Relaxed surfaces of Ca2SrRu4Si4 (I4mm)

Miller indices refer to the conventional cell with roughly a = 4.2 Å, c = 24.3 Å. A slab's termination, or an adsorbate's site, needn't be the most stable one. Unless it was free, the lattice is the bulk crystal's, which may come from another functional.

A (001) slab (2 Ca, 4 Ru, 4 Si and 1 Sr atoms), relaxed in r2SCAN with the first 3 atoms held:
11
Lattice="4.2414 0 0 0 4.2414 0 0 0 24.6084" pbc="T T F"
Si 0 0 11.138
Ca 2.121 2.121 12.441
Si 0 0 13.708
Sr 0 0 7.669
Si 2.121 2.121 9.006
Ru 2.121 0 10.065
Ru 0 2.121 10.065
Ru 2.121 0 14.804
Ru 0 2.121 14.804
Si 2.121 2.121 15.864
Ca 0 0 16.916

A (101) slab (6 Ca, 12 Ru, 12 Si and 3 Sr atoms), relaxed in r2SCAN with the first 11 atoms held:
33
Lattice="4.2414 0 0 -2.1207 12.0375 0 0 0 27.2325" pbc="T T F"
Si 2.121 7.161 11.875
Ru 0 8.224 12.065
Ca 2.121 10.557 12.483
Ru 2.121 0.84 12.898
Si 0 1.902 13.088
Sr 0 5.517 13.735
Ru 2.121 7.85 14.153
Si 0 8.902 14.341
Si 0 11.431 14.794
Ru 0 0.467 14.986
Ca 2.121 2.544 15.357
Si 2.121 8.241 7.666
Ru 0 8.994 7.996
Ca 2.121 11.416 8.36
Ru 2.121 1.771 8.899
Si 0 2.749 9.053
Sr 0 6.263 9.281
Ru 2.121 8.621 10
Si 0 9.704 10.218
Si 2.121 0.161 10.629
Ru 0 1.24 10.85
Ca 2.121 3.373 11.226
Si 2.121 6.362 16.037
Ru 0 7.438 16.2
Ca 2.121 9.782 16.598
Ru 2.121 0.097 17.049
Si 0 1.141 17.284
Sr 0 4.92 18.151
Ru 2.121 7.153 18.223
Si 0 8.178 18.447
Si 0 10.576 18.878
Ru 2.121 11.636 19.022
Ca 2.121 1.407 19.699

A (211) slab (12 Ca, 24 Ru, 24 Si and 6 Sr atoms), relaxed in r2SCAN with the first 25 atoms held:
66
Lattice="9.484 0 0 2.8452 11.8871 0 0 0 26.5554" pbc="T T F"
Si 1.897 3.727 11.206
Ru 6.639 2.651 11.292
Ca 1.897 0.288 11.481
Ru 9.484 9.826 11.67
Si 4.742 8.751 11.756
Sr 4.742 5.089 12.049
Ru 9.484 2.727 12.238
Si 4.742 1.662 12.323
Si 7.587 10.988 12.528
Ru 2.845 9.901 12.615
Ca 7.587 7.798 12.783
Si 7.587 3.879 13.097
Ru 2.845 2.802 13.183
Ca 7.587 0.44 13.372
Si 10.432 8.902 13.646
Ru 5.69 9.977 13.56
Sr 10.432 5.241 13.939
Ru 5.69 2.878 14.128
Si 0.948 1.814 14.214
Si 3.794 11.139 14.419
Ru 8.536 10.053 14.506
Ca 3.794 7.949 14.674
Si 3.794 4.03 14.988
Ru 8.536 2.954 15.074
Ca 3.794 0.591 15.263
Ca 12.265 11.769 7.926
Ru 7.745 9.538 8.134
Sr 2.785 4.559 8.166
Si 2.717 8.309 8.162
Ru 7.789 2.521 8.631
Si 2.677 1.263 8.702
Ca 5.728 7.634 8.692
Si 5.803 10.702 8.774
Ru 10.388 9.476 8.933
Si 5.746 3.489 9.293
Ca 5.733 0.173 9.503
Ru 0.892 2.488 9.454
Ru 3.842 9.654 9.726
Sr 8.531 4.979 10.011
Si 8.511 8.463 9.978
Ru 3.813 2.57 10.284
Si 8.527 1.439 10.506
Si 11.38 10.791 10.628
Ru 6.639 9.728 10.75
Ca 1.88 7.588 10.964
Ru 11.401 10.112 15.431
Si 6.646 9.02 15.54
Sr 6.628 5.445 15.766
Ru 1.877 3.063 15.992
Si 6.642 1.962 16.141
Si 9.51 11.325 16.249
Ru 4.721 10.21 16.447
Ca 9.49 8.026 16.677
Si 9.48 4.382 16.758
Ru 4.692 3.076 16.986
Ca 9.438 0.674 17.243
Ru 7.633 10.257 17.253
Si 2.805 9.19 17.407
Ru 7.696 3.239 17.81
Si 2.737 2.076 17.951
Si 5.905 11.525 18.031
Sr 2.808 5.385 18.071
Ru 10.35 10.265 18.092
Ca 5.773 8.436 18.443
Si 5.836 4.348 18.543
Ru 10.235 3.187 18.561

A (100) slab (10 Ca, 20 Ru, 20 Si and 5 Sr atoms), relaxed in r2SCAN:
55
Lattice="4.2414 0 0 0 23.6985 0 0 0 23.8827" pbc="T T F"
Sr 0 7.252 7.394
Ca 0 16.105 7.491
Ca 0 0.055 7.795
Ru 2.121 2.551 7.843
Si 0 3.549 7.788
Ru 2.121 9.504 7.805
Si 0 10.555 7.767
Si 0 13.033 7.767
Ru 2.121 14.099 7.816
Si 0 20.307 7.75
Ru 2.121 21.299 7.827
Sr 2.121 18.926 9.741
Ca 2.121 4.616 9.775
Si 2.121 8.306 9.788
Ru 0 9.393 9.835
Ru 0 14.207 9.844
Si 2.121 15.288 9.801
Si 2.121 1.337 9.861
Ru 0 2.445 9.862
Ca 2.121 11.797 9.882
Ru 0 21.346 9.862
Si 2.121 22.442 9.864
Ca 0 0.046 11.941
Ru 2.121 2.484 11.941
Si 0 3.577 11.941
Sr 0 7.053 11.941
Ru 2.121 9.369 11.941
Si 0 10.476 11.941
Si 0 13.101 11.941
Ru 2.121 14.23 11.941
Ca 0 16.346 11.941
Si 0 20.198 11.941
Ru 2.121 21.3 11.941
Si 2.121 1.337 14.022
Ru 0 2.445 14.021
Ru 0 9.393 14.048
Ca 2.121 11.797 14.001
Ru 0 14.207 14.039
Ru 0 21.346 14.021
Si 2.121 22.442 14.019
Ca 2.121 4.616 14.107
Si 2.121 8.306 14.094
Si 2.121 15.288 14.082
Sr 2.121 18.926 14.142
Ru 2.121 2.551 16.04
Ca 0 0.055 16.088
Si 0 3.549 16.095
Ru 2.121 9.504 16.078
Si 0 10.555 16.115
Si 0 13.033 16.116
Ru 2.121 14.099 16.067
Si 0 20.307 16.132
Ru 2.121 21.299 16.055
Ca 0 16.105 16.392
Sr 0 7.252 16.489

A (116) slab (10 Ca, 20 Ru, 20 Si and 5 Sr atoms), relaxed in r2SCAN with the first 15 atoms held:
55
Lattice="5.9982 0 0 0 14.878 0 0 0 26.5082" pbc="T T F"
Ca 0 13.007 11.189
Si 2.999 8.644 11.643
Si 0 4.784 12.477
Sr 2.999 0.232 12.786
Ru 1.5 3.027 13.026
Ru 4.499 3.027 13.026
Si 0 10.371 12.954
Ca 2.999 5.821 13.265
Ru 1.5 8.606 13.496
Ru 4.499 8.606 13.496
Si 0 1.26 13.567
Ca 2.999 11.193 13.578
Si 0 6.831 14.031
Si 2.999 2.97 14.866
Sr 0 13.296 15.175
Sr 2.999 4.079 7.807
Si 0 8.304 7.91
Ru 1.56 6.653 8.343
Ru 4.438 6.653 8.343
Si 0 13.845 8.336
Ca 2.999 9.385 8.418
Ca 2.999 14.644 8.645
Si 0 4.995 8.815
Ru 1.563 12.175 8.825
Ru 4.436 12.175 8.825
Si 0 10.434 9.244
Si 2.999 6.635 10.175
Sr 0 2.026 10.301
Ru 1.503 4.815 10.633
Ru 4.495 4.815 10.633
Si 2.999 12.248 10.697
Ca 0 7.602 10.901
Ru 1.498 10.411 11.114
Ru 4.5 10.411 11.114
Si 2.999 3.064 11.164
Ru 1.503 1.206 15.405
Ru 4.495 1.206 15.405
Si 2.999 8.59 15.36
Ca 0 4.031 15.62
Si 2.999 14.233 15.824
Ru 1.5 6.827 15.885
Ru 4.498 6.827 15.885
Ca 0 9.404 16.044
Si 2.999 4.993 16.34
Si 0 1.177 17.263
Si 0 6.657 17.71
Ru 1.602 14.353 17.72
Ru 4.396 14.353 17.72
Sr 2.999 11.621 17.818
Ca 2.999 2.269 18.108
Ru 1.544 4.98 18.161
Ru 4.455 4.98 18.161
Si 0 12.737 18.213
Ca 2.999 7.408 18.483
Si 0 3.311 18.605

A (114) slab (8 Ca, 16 Ru, 16 Si and 4 Sr atoms), relaxed in r2SCAN with the first 20 atoms held:
44
Lattice="5.9982 0 0 2.9991 13.2809 0 0 0 25.669" pbc="T T F"
Ca 5.998 2.645 10.842
Si 5.998 9.423 10.912
Ru 1.5 0.084 11.227
Ru 4.499 0.084 11.227
Ca 2.999 10.585 11.5
Ru 4.499 7.793 11.767
Ru 7.498 7.793 11.767
Sr 2.999 5.001 12.035
Si 5.998 11.715 12.072
Si 5.998 6.152 12.617
Si 5.998 0.369 13.052
Ca 2.999 1.29 13.518
Si 2.999 8.068 13.587
Ru 4.499 12.011 13.902
Ru 7.498 12.011 13.902
Ca 5.998 9.23 14.176
Ru 1.5 6.438 14.443
Ru 4.499 6.438 14.443
Sr 5.998 3.646 14.71
Si 2.999 10.361 14.748
Si 5.998 2.942 7.882
Ca 2.999 3.828 8.008
Si 2.999 10.664 8.463
Ru 1.574 1.4 8.658
Ru 4.424 1.399 8.658
Ca 5.998 11.826 8.79
Sr 5.998 6.382 9.127
Ru 4.552 9.094 9.14
Ru 7.444 9.093 9.14
Si 2.999 13.039 9.38
Si 2.999 7.518 9.922
Si 2.999 1.822 10.493
Si 2.999 4.684 15.185
Si 5.998 12.331 15.755
Si 5.998 6.747 16.287
Ca 2.999 13.263 16.292
Ru 4.454 10.729 16.516
Ru 7.542 10.729 16.516
Ca 2.999 8.007 16.879
Ru 1.619 5.153 17.035
Ru 4.379 5.153 17.035
Si 5.998 9.147 17.2
Sr 2.999 2.405 17.664
Si 5.998 3.663 17.801

A (118) slab (10 Ca, 20 Ru, 20 Si and 5 Sr atoms), relaxed in r2SCAN with the first 22 atoms held:
55
Lattice="5.9982 0 0 2.9991 16.8617 0 0 0 26.1665" pbc="T T F"
Ca 2.999 8.337 11.073
Si 5.998 12.885 11.41
Ru 4.499 11.06 11.696
Ru 7.498 11.06 11.696
Sr 5.998 0.738 11.915
Si 5.998 9.228 11.974
Ca 2.999 13.61 12.144
Si 2.999 5.288 12.254
Ru 1.5 3.471 12.548
Ru 4.499 3.471 12.548
Si 2.999 1.645 12.833
Ca 5.998 6.203 13.18
Si 2.999 10.751 13.517
Ru 4.499 8.927 13.804
Ru 7.498 8.927 13.804
Sr 5.998 15.466 14.023
Si 2.999 7.094 14.082
Ca 5.998 11.477 14.251
Si 5.998 3.154 14.361
Ru 1.5 1.337 14.655
Ru 4.499 1.337 14.655
Si 2.999 16.373 14.941
Sr 5.998 5.229 7.553
Si 2.999 9.405 8.204
Ru 1.448 7.705 8.418
Ru 4.55 7.705 8.418
Si 2.999 5.978 8.63
Ca 5.998 10.407 8.861
Si 2.999 14.84 9.417
Ru 4.531 13.094 9.615
Ru 7.466 13.094 9.615
Sr 2.999 2.903 9.811
Si 2.999 11.31 9.842
Ca 5.998 15.545 9.804
Si 5.998 7.457 10.227
Ru 1.5 5.594 10.434
Ru 4.499 5.594 10.434
Si 5.998 3.81 10.741
Ca 2.999 4.109 15.257
Si 5.998 8.61 15.604
Ru 1.502 6.822 15.916
Ru 4.496 6.822 15.916
Si 5.998 4.949 16.117
Ca 2.999 9.325 16.338
Sr 2.999 13.506 16.449
Si 2.999 1.095 16.501
Ru 4.414 16.219 16.789
Ru 7.582 16.219 16.789
Si 5.998 14.545 17.005
Ca 5.998 2.05 17.488
Si 2.999 6.456 17.731
Ru 1.442 4.732 17.937
Ru 4.557 4.732 17.937
Si 2.999 3.03 18.118
Ca 5.998 7.176 18.524

A (301) slab (16 Ca, 32 Ru, 32 Si and 8 Sr atoms), relaxed in r2SCAN with the first 33 atoms held:
88
Lattice="4.2414 0 0 -2.1207 35.6109 0 0 0 26.4561" pbc="T T F"
Sr 0 6.858 11.151
Ru 2.121 9.224 11.292
Si 0 10.29 11.356
Si 0 12.855 11.509
Ru 2.121 13.943 11.574
Ca 0 16.05 11.7
Si 0 19.974 11.934
Ru 2.121 21.052 11.998
Ca 0 23.418 12.139
Ru 2.121 25.771 12.28
Si 0 26.848 12.344
Sr 0 30.514 12.563
Ru 2.121 32.88 12.704
Si 0 33.946 12.767
Si 2.121 0.901 12.92
Ru 0 1.989 12.985
Ca 2.121 4.095 13.111
Si 2.121 8.02 13.345
Ru 0 9.098 13.409
Ca 2.121 11.464 13.551
Ru 0 13.817 13.691
Si 2.121 14.893 13.755
Sr 2.121 18.56 13.974
Ru 0 20.926 14.115
Si 2.121 21.992 14.179
Si 2.121 24.557 14.332
Ru 0 25.645 14.397
Ca 2.121 27.752 14.522
Si 2.121 31.676 14.756
Ru 0 32.754 14.821
Ca 2.121 35.12 14.962
Ru 2.121 1.862 15.102
Si 0 2.939 15.166
Si 0 20.544 7.636
Ru 2.121 21.331 7.87
Ca 0 23.784 7.955
Sr 0 30.938 8.08
Ru 2.121 26.238 8.189
Si 0 27.238 8.219
Ru 2.121 33.184 8.583
Si 0 34.234 8.593
Si 2.121 1.11 8.733
Ca 2.121 4.237 8.71
Ru 0 2.17 8.86
Si 2.121 8.238 9.151
Ru 0 9.237 9.267
Ca 2.121 11.706 9.362
Sr 2.121 18.769 9.475
Ru 0 14.195 9.573
Si 2.121 15.194 9.591
Ru 0 21.207 9.903
Si 2.121 22.309 9.989
Si 2.121 24.846 10.101
Ru 0 25.947 10.19
Ca 2.121 28.117 10.29
Si 2.121 31.895 10.509
Ru 0 32.977 10.605
Ca 2.121 35.362 10.766
Ru 2.121 2.133 10.888
Si 0 3.213 10.925
Sr 0 6.562 15.422
Ru 2.121 8.971 15.506
Si 0 10.056 15.584
Si 0 12.606 15.741
Ru 2.121 13.702 15.783
Ca 0 15.879 15.931
Si 0 19.652 16.159
Ru 2.121 20.732 16.198
Ca 0 23.11 16.318
Ru 2.121 25.502 16.492
Si 0 26.567 16.607
Ru 2.121 32.702 16.849
Sr 0 30.466 17.032
Si 0 33.761 16.969
Si 2.121 0.622 17.14
Ru 0 1.693 17.119
Ca 2.121 3.702 17.516
Si 2.121 7.754 17.528
Ru 0 8.757 17.526
Ca 2.121 11.222 17.724
Ru 0 13.739 17.802
Si 2.121 14.735 17.896
Ru 0 20.678 18.235
Si 2.121 21.71 18.351
Sr 2.121 18.401 18.452
Si 2.121 24.156 18.485
Ru 0 25.228 18.507
Ca 2.121 27.114 18.965

A (115) slab (18 Ca, 36 Ru, 36 Si and 9 Sr atoms), relaxed in r2SCAN with the first 37 atoms held:
99
Lattice="5.9982 0 0 2.9991 28.0443 0 0 0 26.9241" pbc="T T F"
Si 5.998 20.541 11.502
Si 5.998 26.149 11.502
Si 2.999 3.903 11.621
Si 2.999 9.493 11.609
Ca 2.999 27.021 12.053
Sr 2.999 16.032 12.198
Ru 4.499 18.837 12.198
Ru 7.498 18.837 12.198
Ca 2.999 21.642 12.199
Ru 4.499 24.436 12.192
Ru 7.498 24.436 12.192
Si 5.998 5.717 12.769
Si 5.998 11.325 12.769
Si 5.998 17.123 12.888
Si 5.998 22.713 12.876
Ca 2.999 12.197 13.32
Sr 2.999 1.208 13.465
Ru 1.5 4.013 13.466
Ru 4.499 4.013 13.466
Ca 2.999 6.818 13.466
Ru 1.5 9.612 13.459
Ru 4.499 9.612 13.459
Si 2.999 18.938 14.037
Si 2.999 24.545 14.036
Si 5.998 7.889 14.143
Si 5.998 2.299 14.155
Ca 5.998 25.417 14.588
Sr 5.998 14.429 14.733
Ru 4.499 17.233 14.733
Ru 7.498 17.233 14.733
Ca 5.998 20.038 14.733
Ru 4.499 22.832 14.726
Ru 7.498 22.832 14.726
Si 2.999 4.114 15.304
Si 2.999 9.721 15.303
Si 2.999 15.519 15.423
Si 2.999 21.109 15.411
Si 5.998 8.859 7.93
Si 5.998 14.442 7.927
Ca 2.999 15.296 8.095
Sr 2.999 4.625 8.182
Ca 2.999 9.978 8.343
Ru 1.559 7.244 8.495
Ru 4.439 7.244 8.495
Ru 1.572 12.826 8.54
Ru 4.427 12.826 8.54
Si 5.998 5.628 9.101
Si 5.998 11.112 9.068
Si 2.999 27.583 9.115
Si 2.999 21.99 9.174
Ca 2.999 0.324 9.321
Sr 5.998 17.68 9.438
Ca 5.998 23.126 9.606
Ru 4.554 20.369 9.706
Ru 7.443 20.369 9.706
Ru 4.533 25.929 9.701
Ru 7.464 25.929 9.701
Si 2.999 7.371 10.321
Si 2.999 18.728 10.335
Si 2.999 24.241 10.327
Si 2.999 13.034 10.403
Sr 5.998 2.782 10.833
Ru 1.503 5.596 10.93
Ru 4.496 5.596 10.93
Ru 1.5 11.218 10.936
Ru 4.498 11.218 10.936
Ca 5.998 13.823 10.853
Ca 5.998 8.399 10.961
Ca 5.998 10.61 15.93
Sr 2.999 27.623 15.904
Ru 1.507 2.381 15.988
Ru 4.491 2.381 15.988
Ca 5.998 5.215 15.96
Ru 1.498 8.024 15.993
Ru 4.5 8.024 15.993
Si 2.999 0.537 16.519
Si 2.999 6.235 16.598
Si 5.998 17.424 16.592
Si 5.998 22.993 16.599
Ru 4.451 21.331 17.209
Ru 7.546 21.331 17.209
Ca 2.999 23.879 17.224
Ru 4.413 15.792 17.259
Ru 7.583 15.792 17.259
Ca 2.999 18.595 17.321
Sr 2.999 13.06 17.533
Si 5.998 19.699 17.745
Si 5.998 2.462 17.846
Si 5.998 8 17.83
Si 5.998 14.205 17.843
Ru 1.612 0.784 18.4
Ru 4.386 0.784 18.4
Ru 1.547 6.365 18.415
Ru 4.451 6.365 18.415
Ca 2.999 8.832 18.516
Ca 2.999 3.641 18.58
Sr 5.998 26.049 18.808
Si 5.998 4.731 18.978
Si 2.999 27.246 18.976
